MnNi3Al2 (P-3m1)

This crystal was built from MnCo3Al2 (P-3m1; itself a constructed crystal) by replacing Co by Ni.

Method
The geometry is from r2SCAN (VASP, 500 eV cutoff) under symmetry constraints. Values from PBEsol (VASP) and the machine-learned potential SevenNet-l3i5 follow a separate relaxation.

Computing times, on virtual CPUs of a shared Intel Xeon server
Method | k-points | One run
r2SCAN (VASP) | 10×10×4 | not given
r2SCAN (GPAW) | 10×10×4 | 31 min on 8 CPUs
PBEsol (VASP) | 10×10×4 | not given
SevenNet-l3i5 | n/a | 1.4 s on 1 CPU
PBEsol+DMFT (w2dynamics) | 10×10×4 | not given
One run is the wall time to compute the 12-atom cell from scratch, at fixed geometry with those k-points, plus any analysis of its bands, orbitals and charges, which differs between methods. DMFT's k-points and times are for primitive cells, which can have fewer atoms, and one run covers its bands and all the iterations of its loop.

r2SCAN tends to overstate a metal's moments. The formation energy's elemental references include antiferromagnetic fcc Mn. The spins were started parallel, and another order may lie lower.

Structure
data_MnNi3Al2
_symmetry_space_group_name_H-M 'P-3m1'
_symmetry_Int_Tables_number 164
_cell_length_a 4.067
_cell_length_b 4.067
_cell_length_c 9.964
_cell_angle_alpha 90
_cell_angle_beta 90
_cell_angle_gamma 120
loop_
_atom_site_label
_atom_site_fract_x
_atom_site_fract_y
_atom_site_fract_z
Al1 0 0 0
Al2 0 0 0.5
Al3 0.6667 0.3333 0.3323
Mn1 0.3333 0.6667 0.1667
Ni1 0 0 0.251
Ni2 0.3333 0.6667 0.4199
Ni3 0.6667 0.3333 0.0831

Stability
At 0 K, SevenNet-l3i5 finds no imaginary vibration in a supercell of 48 atoms.

Properties
Property | Method and value
Formation energy (eV/atom) | r2SCAN gives −0.572, PBEsol gives −0.481, SevenNet-l3i5 gives −0.515
Spin moment per atom (μB) | r2SCAN gives 0.77, PBEsol gives 0.65
Volume per atom (Å³) | r2SCAN gives 11.89, PBEsol gives 11.67, SevenNet-l3i5 gives 12.08
Bulk modulus (GPa) | SevenNet-l3i5 gives 165

It has no band gap in r2SCAN, and the states at the Fermi level are mainly Ni d. r2SCAN-L in the program VASP has no result, as it failed a test of convergence. OFR2 in the program VASP has no result, as it failed a test of convergence. Dynamical mean-field theory (PBEsol+DMFT in w2dynamics; U = 6 eV and J = 0.76 eV on Mn d; U = 8.5 eV and J = 0.93 eV on Ni d) describes the paramagnet at 600 K. Such results depend on U and J. The paramagnet is a bad metal, in which d electrons of Mn scatter too strongly to form quasiparticles, so it has no mass enhancement. It has unscreened d moments of up to 3.5 μB.